Relaxed structures from a DFT study of Mn on Ga's site at the threading mixed (a+c) dislocation in GaN (P63mc)

They can include metastable forms and reference structures, such as a clean host or a free molecule. Learned potentials proposed many of the starting structures, and made any amorphous part.

The defect in the dipole's cell (Ga335MnN336, charge -2, net moment 4 μB), relaxed in r2SCAN:
672
Lattice="19.2073 -19.3712 2.4399 18.9034 19.3712 -3.2153 0 0 10.3674" pbc="T T T"
N 16.965 11.985 -1.867
N 21.715 9.217 -1.771
N 20.176 11.987 -1.755
N 23.342 11.997 -1.789
N 15.546 14.829 -1.819
N 18.748 14.776 -1.653
Ga 13.677 10.183 -1.573
N 21.931 14.765 -1.634
Ga 28.047 7.449 -1.497
Ga 26.453 10.164 -1.365
N 20.635 17.54 -1.429
N 17.462 17.581 -1.433
Ga 16.895 10.121 -1.28
Ga 15.351 12.978 -1.325
Ga 24.917 7.427 -1.194
Ga 23.301 10.161 -1.175
Ga 24.94 12.917 -1.182
Ga 26.626 4.718 -1.118
Ga 18.549 7.351 -1.136
Ga 21.76 7.39 -1.079
Ga 20.115 10.136 -1.147
Ga 18.573 12.907 -1.131
Ga 21.775 12.91 -1.087
Ga 17.136 15.695 -1.011
Ga 20.346 4.614 -0.901
Ga 23.518 4.649 -0.93
Ga 20.362 15.674 -0.937
Ga 28.593 2.084 -0.792
Ga 25.462 1.913 -0.691
Ga 19.081 18.451 -0.71
Ga 35.333 0.969 -0.613
Ga 32.199 1.258 -0.611
Ga 19.147 1.822 -0.607
Ga 22.307 1.866 -0.624
Ga 30.316 -0.527 -0.49
N 32.567 4.782 -0.358
Ga 21.059 -0.926 -0.288
Ga 24.218 -0.889 -0.323
Ga 27.356 -0.81 -0.346
N 7.063 4.645 -0.294
Ga 12.852 0.553 -0.13
Ga 34.168 3.78 -0.105
N 10.32 4.585 -0.14
N 8.85 7.405 -0.082
Ga 26.187 -3.635 0.007
Ga 9.879 0.846 0.018
Ga 3.565 0.92 0.049
Ga 6.729 0.914 0.031
N 10.518 10.221 0.078
Ga 29.425 -3.568 0.19
N 12.105 7.344 0.193
Ga 16.79 -3.796 0.326
Ga 5.436 3.697 0.256
Ga 8.64 3.67 0.314
N 13.646 4.445 0.34
N 29.571 4.789 0.282
Ga 7.206 6.474 0.44
N 27.988 7.468 0.442
N 13.728 10.182 0.402
Ga 11.902 3.595 0.523
Ga 10.423 6.423 0.614
N 15.332 7.284 0.577
N 26.411 10.184 0.579
Ga 31.249 -6.267 0.687
N 12.207 -4.767 0.735
Ga 31.201 4.04 0.736
N 16.923 10.124 0.687
N 15.39 12.979 0.65
Ga 15.397 -6.583 0.844
N 26.602 4.694 0.823
N 18.571 7.331 0.827
N 24.897 7.421 0.752
Ga 12.079 9.219 0.843
N 20.121 10.137 0.811
N 23.283 10.169 0.776
N 18.583 12.921 0.831
N 24.899 12.946 0.767
N 10.646 -7.434 0.892
N 17.159 4.502 0.948
Ga 29.614 6.595 0.895
N 21.766 7.378 0.875
N 21.757 12.93 0.867
N 33.513 -1.575 1.041
N 23.533 4.626 1.021
Ga 13.661 6.296 0.985
N 17.167 15.739 0.962
N 20.341 15.709 1.02
Ga 13.844 -9.268 1.083
N 20.381 4.583 1.058
Ga 28.022 9.272 1.069
Ga 13.715 12.055 1.052
N 7.554 -7.386 1.241
Ga 13.848 -4.041 1.194
Mn 32.963 -3.567 1.189
N 28.642 2.012 1.159
Ga 15.278 9.174 1.176
N 19.053 18.5 1.245
Ga 12.279 -6.578 1.344
N 9.228 -4.665 1.27
N 35.364 1.056 1.344
N 32.212 1.394 1.32
N 22.339 1.834 1.333
N 25.494 1.88 1.267
Ga 26.507 6.534 1.323
Ga 24.881 9.252 1.347
Ga 16.937 11.987 1.346
N 30.301 -0.52 1.436
N 16.03 1.613 1.376
N 19.179 1.775 1.353
Ga 28.203 3.838 1.415
Ga 16.952 6.4 1.409
Ga 18.51 9.202 1.404
Ga 23.342 11.994 1.444
Ga 15.483 14.824 1.404
Ga 10.695 -9.237 1.509
N 6.163 -4.607 1.497
Ga 23.374 6.482 1.526
Ga 21.718 9.228 1.459
Ga 20.158 11.98 1.47
N 11.197 -1.983 1.562
N 24.239 -0.922 1.631
N 27.363 -0.838 1.602
Ga 15.667 3.486 1.64
Ga 20.192 6.452 1.556
Ga 21.909 14.749 1.595
Ga 18.715 14.751 1.562
N 8.055 -1.85 1.68
N 14.758 -1.377 1.71
N 17.908 -1.069 1.734
N 21.083 -0.967 1.669
Ga 25.144 3.736 1.688
Ga 9.166 -6.502 1.785
N 4.896 -1.831 1.758
Ga 35.142 -0.842 1.757
N 12.837 0.572 1.802
Ga 18.832 3.651 1.761
Ga 22.009 3.699 1.778
N 34.143 3.88 1.83
Ga 17.436 17.54 1.786
Ga 20.605 17.515 1.798
Ga 10.833 -3.82 1.853
N 23.019 -3.711 1.941
Ga 32.127 -0.575 1.891
N 19.87 -3.754 2.026
N 26.209 -3.669 1.967
N 3.592 0.944 2.004
N 6.752 0.939 1.986
N 9.89 0.88 1.969
Ga 23.973 0.951 2.048
Ga 27.151 1.038 1.986
Ga 30.342 1.446 2.025
N 23.061 -14.722 2.119
Ga 7.768 -3.707 2.134
N 29.425 -3.521 2.112
Ga 17.683 0.818 2.125
Ga 20.813 0.909 2.088
Ga 33.844 2.022 2.136
N 19.896 -14.718 2.196
N 24.82 -11.965 2.243
N 21.618 -6.488 2.189
N 24.809 -6.458 2.16
N 5.46 3.72 2.213
N 21.625 -11.978 2.27
N 23.264 -9.224 2.256
N 26.48 -9.193 2.305
N 28.05 -6.392 2.299
N 16.768 -3.885 2.263
Ga 4.632 -3.69 2.254
Ga 29.04 -1.662 2.332
Ga 14.658 0.576 2.262
N 8.668 3.7 2.276
N 16.782 -14.654 2.396
N 18.472 -11.966 2.44
N 20.09 -9.246 2.363
N 18.471 -6.539 2.379
Ga 19.558 -1.887 2.448
Ga 22.717 -1.839 2.384
Ga 25.881 -1.789 2.367
Ga 12.87 -1.385 2.404
Ga 9.701 -0.999 2.379
Ga 6.518 -0.929 2.446
N 7.225 6.49 2.4
Ga 19.605 -18.452 2.53
Ga 16.391 -2.037 2.543
Ga 3.345 -0.923 2.487
N 11.933 3.596 2.478
N 16.936 -9.256 2.629
N 31.071 3.786 2.56
N 10.457 6.438 2.581
Ga 21.471 -15.684 2.725
N 31.36 -6.283 2.684
Ga 21.487 -4.623 2.691
Ga 24.657 -4.582 2.656
Ga 11.558 1.709 2.697
Ga 2.042 1.847 2.734
Ga 8.381 1.821 2.712
Ga 5.208 1.851 2.705
Ga 18.335 -15.678 2.846
Ga 23.22 -12.906 2.848
N 15.334 -11.935 2.766
Ga 23.236 -7.37 2.838
N 15.34 -6.563 2.782
Ga 27.914 -4.483 2.762
N 29.546 6.547 2.834
N 12.116 9.209 2.816
Ga 20.061 -12.919 2.946
Ga 21.695 -10.152 2.938
Ga 24.873 -10.122 2.902
Ga 26.443 -7.32 2.882
Ga 18.386 -4.683 2.866
Ga 7.09 4.617 2.929
Ga 32.676 4.697 2.89
Ga 28.084 -10.103 3.017
N 13.787 -9.239 3.023
Ga 20.087 -7.409 2.954
N 13.728 -3.786 3.016
N 13.735 6.314 2.962
N 27.972 9.248 3.01
N 13.73 12.067 3.026
Ga 18.552 -10.162 3.126
Ga 29.684 -7.252 3.114
Ga 10.347 4.539 3.075
Ga 8.847 7.385 3.135
N 15.314 9.175 3.149
Ga 16.938 -12.886 3.189
N 12.206 -11.894 3.214
Ga 16.968 -7.44 3.244
N 12.215 -6.527 3.283
Ga 15.317 -4.723 3.339
N 33.193 -3.475 3.287
N 26.451 6.492 3.267
N 24.855 9.235 3.294
Ga 10.487 10.199 3.288
N 16.967 11.995 3.313
N 10.639 -9.206 3.45
Ga 31.52 -4.453 3.411
N 28.102 3.749 3.353
N 16.985 6.378 3.376
Ga 12.08 7.309 3.404
N 18.531 9.195 3.366
N 21.715 9.217 3.413
N 20.177 11.986 3.428
N 23.342 11.997 3.394
N 15.518 14.843 3.388
Ga 15.413 -10.144 3.459
Ga 29.703 4.751 3.528
N 20.186 6.427 3.513
N 23.343 6.45 3.477
N 18.746 14.771 3.526
N 21.931 14.764 3.55
Ga 13.83 -12.809 3.611
N 15.562 3.512 3.565
N 25.077 3.682 3.635
Ga 13.75 4.431 3.603
Ga 13.682 10.171 3.616
Ga 13.84 -7.444 3.681
N 9.107 -6.462 3.728
N 35.124 -0.795 3.714
N 18.785 3.618 3.718
N 21.959 3.655 3.731
Ga 28.045 7.452 3.686
N 17.463 17.579 3.748
N 10.738 -3.739 3.788
N 32.098 -0.552 3.829
Ga 15.296 7.293 3.789
Ga 26.453 10.165 3.819
N 20.635 17.538 3.755
Ga 12.267 -10.108 3.881
N 27.088 0.978 3.947
Ga 16.896 10.122 3.904
Ga 15.35 12.953 3.865
Ga 12.353 -4.726 3.981
N 20.761 0.859 4.042
N 23.912 0.897 4.004
N 30.288 1.357 3.966
Ga 18.549 7.352 4.047
Ga 24.916 7.427 3.99
Ga 20.116 10.136 4.038
Ga 23.301 10.161 4.009
Ga 24.94 12.917 4.002
Ga 10.71 -7.415 4.136
N 7.704 -3.66 4.08
N 17.63 0.784 4.073
N 33.844 2.102 4.087
Ga 26.626 4.718 4.066
Ga 21.76 7.39 4.105
Ga 18.577 12.903 4.057
Ga 21.776 12.909 4.097
N 4.587 -3.652 4.206
Ga 33.478 -1.732 4.228
N 14.625 0.551 4.195
Ga 17.099 4.556 4.163
Ga 17.171 15.702 4.192
Ga 20.365 15.673 4.248
N 22.668 -1.891 4.339
N 25.834 -1.845 4.324
N 28.98 -1.755 4.297
N 12.822 -1.318 4.34
N 9.643 -0.952 4.339
Ga 20.347 4.614 4.282
Ga 23.519 4.649 4.254
N 19.508 -1.941 4.402
N 3.302 -0.88 4.442
N 6.463 -0.884 4.402
Ga 28.594 2.089 4.393
N 19.631 -18.415 4.486
Ga 7.579 -7.385 4.481
Ga 9.257 -4.689 4.513
N 16.39 -2.113 4.493
Ga 25.465 1.912 4.493
Ga 19.084 18.452 4.475
N 21.439 -4.664 4.642
N 24.632 -4.618 4.616
Ga 35.338 0.976 4.564
Ga 32.205 1.266 4.575
Ga 15.993 1.722 4.596
Ga 19.148 1.822 4.577
Ga 22.309 1.865 4.56
N 21.49 -15.659 4.678
Ga 6.156 -4.622 4.732
N 27.906 -4.548 4.737
Ga 30.326 -0.519 4.688
N 11.493 1.782 4.655
N 1.997 1.891 4.688
N 5.165 1.892 4.66
N 8.338 1.866 4.668
N 18.345 -15.633 4.795
N 23.227 -12.89 4.803
N 23.213 -7.386 4.793
N 26.44 -7.341 4.846
N 18.311 -4.74 4.81
Ga 11.149 -2.065 4.795
Ga 27.369 -0.812 4.839
N 32.573 4.791 4.828
N 20.055 -12.898 4.895
N 21.679 -10.149 4.889
N 24.875 -10.12 4.859
N 20.042 -7.428 4.902
Ga 8.026 -1.881 4.906
Ga 14.733 -1.281 4.948
Ga 21.062 -0.926 4.896
Ga 24.225 -0.89 4.86
N 7.062 4.644 4.89
N 28.102 -10.11 4.983
Ga 4.868 -1.853 4.986
Ga 17.886 -0.996 4.956
N 10.32 4.584 5.043
N 16.911 -12.856 5.13
N 18.517 -10.159 5.07
N 29.709 -7.289 5.086
Ga 12.853 0.553 5.054
Ga 34.171 3.785 5.079
N 8.848 7.4 5.101
N 16.9 -7.468 5.187
Ga 23.007 -3.677 5.169
Ga 26.21 -3.632 5.188
Ga 9.879 0.845 5.202
Ga 3.566 0.92 5.232
Ga 6.73 0.914 5.215
Ga 18.093 -17.498 5.252
Ga 23.1 -14.75 5.349
N 15.202 -4.811 5.277
N 31.306 -4.41 5.316
Ga 19.861 -3.709 5.258
N 10.512 10.207 5.258
Ga 19.952 -14.753 5.43
N 15.359 -10.155 5.4
Ga 21.622 -6.46 5.421
Ga 24.799 -6.429 5.386
Ga 29.486 -3.562 5.386
Ga 5.436 3.697 5.439
N 12.105 7.34 5.377
Ga 21.659 -11.988 5.503
Ga 24.835 -11.975 5.469
Ga 23.274 -9.213 5.486
Ga 26.472 -9.188 5.527
Ga 28.022 -6.376 5.517
Ga 16.791 -3.796 5.509
Ga 8.64 3.67 5.497
N 13.648 4.443 5.525
N 29.56 4.799 5.465
Ga 16.859 -14.704 5.636
N 13.767 -12.831 5.55
Ga 20.119 -9.236 5.6
N 13.766 -7.477 5.621
Ga 18.495 -6.507 5.62
Ga 7.205 6.472 5.623
N 27.986 7.472 5.626
N 13.724 10.181 5.589
Ga 18.527 -11.984 5.679
Ga 11.902 3.594 5.706
N 12.205 -10.132 5.821
Ga 10.422 6.421 5.798
N 15.332 7.283 5.762
N 26.41 10.185 5.763
N 15.381 12.965 5.827
Ga 16.986 -9.263 5.87
Ga 31.276 -6.308 5.893
N 12.208 -4.766 5.919
Ga 31.195 4.069 5.911
N 24.897 7.421 5.936
N 16.922 10.123 5.869
Ga 15.404 -11.967 6.007
Ga 15.398 -6.582 6.027
N 26.602 4.692 6.008
N 18.571 7.331 6.011
Ga 12.077 9.215 6.028
N 20.12 10.137 5.995
N 23.283 10.169 5.96
N 18.577 12.921 6.017
N 24.898 12.947 5.951
N 10.646 -7.433 6.075
N 17.159 4.502 6.132
Ga 29.611 6.602 6.081
N 21.765 7.378 6.059
N 21.755 12.93 6.051
N 17.151 15.738 6.144
N 33.496 -1.643 6.2
N 20.381 4.582 6.242
N 23.534 4.625 6.205
Ga 13.661 6.295 6.169
Ga 13.695 12.062 6.243
N 20.334 15.708 6.204
Ga 13.845 -9.266 6.266
N 28.647 2.008 6.344
Ga 28.021 9.275 6.253
N 7.553 -7.385 6.424
Ga 13.849 -4.04 6.377
Ga 15.276 9.175 6.361
N 19.048 18.499 6.429
Ga 12.274 -11.93 6.457
Ga 12.279 -6.577 6.527
N 9.228 -4.664 6.454
Ga 33.176 -3.528 6.455
N 35.358 1.036 6.525
N 32.232 1.346 6.515
N 19.18 1.775 6.536
N 22.34 1.833 6.517
N 25.498 1.877 6.452
Ga 26.506 6.534 6.506
Ga 24.881 9.252 6.531
Ga 16.931 11.984 6.536
N 30.304 -0.538 6.617
N 16.031 1.614 6.56
Ga 28.203 3.836 6.601
Ga 16.952 6.4 6.593
Ga 18.509 9.201 6.589
Ga 21.717 9.228 6.643
Ga 23.34 11.995 6.628
Ga 15.463 14.799 6.611
Ga 10.694 -9.236 6.692
N 6.163 -4.607 6.68
N 11.198 -1.983 6.746
Ga 20.192 6.452 6.74
Ga 23.374 6.482 6.71
Ga 20.156 11.981 6.655
N 24.244 -0.924 6.814
N 27.373 -0.851 6.788
Ga 15.665 3.487 6.822
Ga 21.905 14.749 6.78
Ga 18.704 14.751 6.755
N 8.055 -1.85 6.863
N 4.896 -1.831 6.941
N 14.758 -1.377 6.893
N 17.909 -1.068 6.918
N 21.085 -0.967 6.853
Ga 35.146 -0.854 6.942
Ga 18.832 3.651 6.945
Ga 25.145 3.734 6.872
Ga 9.166 -6.501 6.969
Ga 10.833 -3.82 7.036
N 12.837 0.572 6.985
Ga 22.009 3.698 6.961
N 34.144 3.869 7.014
Ga 17.431 17.537 6.978
Ga 20.602 17.514 6.982
N 23.025 -3.711 7.124
N 26.226 -3.672 7.148
Ga 32.123 -0.592 7.081
N 18.05 -17.447 7.206
N 19.872 -3.753 7.209
N 3.591 0.944 7.188
N 6.751 0.939 7.169
N 9.89 0.88 7.153
Ga 23.975 0.95 7.232
Ga 27.157 1.031 7.169
Ga 30.351 1.442 7.206
N 23.062 -14.722 7.303
N 24.81 -6.459 7.343
Ga 7.768 -3.707 7.318
N 29.488 -3.562 7.333
Ga 17.683 0.819 7.308
Ga 20.814 0.909 7.272
Ga 33.847 2.013 7.322
N 19.899 -14.716 7.38
N 24.819 -11.966 7.426
N 23.264 -9.223 7.44
N 21.619 -6.487 7.372
N 16.77 -3.885 7.447
Ga 4.632 -3.69 7.438
Ga 14.658 0.576 7.446
N 5.459 3.719 7.397
N 21.626 -11.977 7.454
N 20.09 -9.245 7.547
N 26.478 -9.197 7.488
N 28.049 -6.403 7.48
Ga 29.048 -1.673 7.523
N 8.668 3.699 7.459
N 16.784 -14.65 7.58
N 18.474 -11.965 7.624
N 18.472 -6.538 7.563
Ga 19.559 -1.887 7.631
Ga 22.719 -1.839 7.568
Ga 25.883 -1.791 7.552
Ga 12.871 -1.385 7.588
Ga 9.701 -0.999 7.563
Ga 6.518 -0.929 7.63
N 7.223 6.488 7.584
Ga 19.607 -18.45 7.712
Ga 16.391 -2.036 7.726
Ga 3.346 -0.923 7.671
N 11.933 3.596 7.662
N 31.073 3.771 7.728
N 16.937 -9.254 7.812
Ga 24.662 -4.582 7.839
N 10.456 6.437 7.765
Ga 21.472 -15.684 7.908
N 15.336 -11.931 7.949
N 31.336 -6.32 7.853
Ga 21.489 -4.622 7.874
Ga 27.91 -4.499 7.948
Ga 11.558 1.709 7.881
Ga 2.041 1.846 7.918
Ga 8.381 1.821 7.895
Ga 5.208 1.851 7.889
Ga 18.337 -15.675 8.03
Ga 23.22 -12.906 8.032
Ga 23.236 -7.369 8.022
N 15.34 -6.562 7.965
Ga 18.387 -4.682 8.049
N 29.548 6.541 8.019
N 12.112 9.209 8.001
Ga 20.061 -12.918 8.13
Ga 21.695 -10.152 8.122
Ga 24.872 -10.123 8.086
Ga 20.088 -7.408 8.138
Ga 26.44 -7.325 8.068
Ga 7.09 4.616 8.113
Ga 32.676 4.687 8.072
N 13.734 6.315 8.145
Ga 28.08 -10.11 8.202
N 13.787 -9.238 8.207
N 13.729 -3.785 8.2
N 27.973 9.246 8.194
N 13.711 12.083 8.215
Ga 18.552 -10.161 8.309
Ga 29.674 -7.275 8.303
Ga 10.347 4.539 8.259
Ga 8.846 7.383 8.319
N 15.309 9.178 8.333
Ga 16.939 -12.884 8.373
N 12.205 -11.892 8.398
Ga 16.969 -7.439 8.428
N 33.113 -3.547 8.4
N 12.215 -6.526 8.467
Ga 15.318 -4.723 8.523
Ga 31.322 -4.439 8.485
N 28.103 3.747 8.538
N 26.451 6.491 8.45
N 24.855 9.235 8.478
Ga 10.482 10.199 8.473
Ga 15.414 -10.141 8.643
N 10.638 -9.205 8.633
N 16.983 6.379 8.559
Ga 12.079 7.31 8.588
N 18.531 9.193 8.55
N 15.56 3.513 8.748
Ga 29.709 4.743 8.712
N 20.186 6.427 8.697
N 23.343 6.45 8.661
Ga 13.833 -12.801 8.796
N 25.077 3.683 8.818
Ga 13.749 4.432 8.787
Ga 13.84 -7.443 8.865
N 9.107 -6.462 8.912
N 35.11 -0.813 8.892
N 18.784 3.619 8.902
N 21.958 3.655 8.915
N 10.738 -3.739 8.972
N 32.087 -0.575 9.015
Ga 15.293 7.296 8.971
Ga 12.267 -10.106 9.065
N 27.083 0.978 9.128
N 30.285 1.346 9.143
Ga 12.353 -4.725 9.165
N 20.759 0.859 9.225
N 23.909 0.897 9.187
Ga 10.71 -7.414 9.32
N 7.702 -3.66 9.264
N 17.629 0.784 9.257
N 33.841 2.092 9.27
Ga 17.097 4.556 9.346
N 4.584 -3.652 9.389
N 14.624 0.551 9.379
N 22.662 -1.891 9.522
N 25.823 -1.846 9.506
N 28.961 -1.753 9.474
Ga 33.469 -1.733 9.467
N 12.821 -1.318 9.523
N 9.642 -0.952 9.522
N 19.505 -1.941 9.586
N 3.299 -0.88 9.626
N 6.462 -0.884 9.586
N 19.63 -18.417 9.669
Ga 7.578 -7.384 9.665
Ga 9.257 -4.688 9.697
N 16.389 -2.114 9.677
N 21.432 -4.665 9.825
N 24.616 -4.621 9.797
Ga 15.992 1.722 9.779
N 11.493 1.783 9.839
N 5.164 1.892 9.844
N 21.489 -15.66 9.862
Ga 6.154 -4.621 9.916
N 27.853 -4.557 9.906
N 1.995 1.89 9.871
N 8.338 1.867 9.852
N 18.342 -15.64 9.979
N 23.226 -12.891 9.986
N 24.872 -10.123 10.043
N 23.209 -7.388 9.977
N 26.43 -7.347 10.03
N 18.309 -4.741 9.994
Ga 11.149 -2.065 9.979
N 20.053 -12.9 10.079
N 21.677 -10.151 10.072
N 20.04 -7.43 10.085
Ga 8.025 -1.881 10.09
Ga 14.732 -1.281 10.131
Ga 17.885 -0.996 10.14
N 28.097 -10.114 10.167
Ga 4.866 -1.853 10.17
N 16.91 -12.859 10.314
N 18.515 -10.161 10.254
N 29.69 -7.303 10.274
Ga 18.091 -17.506 10.435
N 16.899 -7.47 10.371
N 31.157 -4.435 10.379
Ga 19.857 -3.71 10.442
Ga 22.999 -3.677 10.353
Ga 23.099 -14.751 10.533
N 15.2 -4.812 10.461
Ga 19.95 -14.756 10.614
N 15.358 -10.157 10.584
Ga 21.619 -6.46 10.605
Ga 24.793 -6.43 10.57
N 13.767 -12.838 10.735
Ga 21.658 -11.99 10.687
Ga 24.834 -11.976 10.653
Ga 23.272 -9.214 10.669
Ga 26.469 -9.19 10.711
Ga 28.01 -6.376 10.699
Ga 16.858 -14.708 10.82
Ga 20.118 -9.237 10.784
N 13.766 -7.478 10.805
Ga 18.493 -6.508 10.804
Ga 18.526 -11.986 10.863
N 12.204 -10.135 11.004
Ga 16.985 -9.265 11.054
Ga 15.403 -11.97 11.192
Ga 12.275 -11.932 11.641
N 18.044 -17.454 12.388
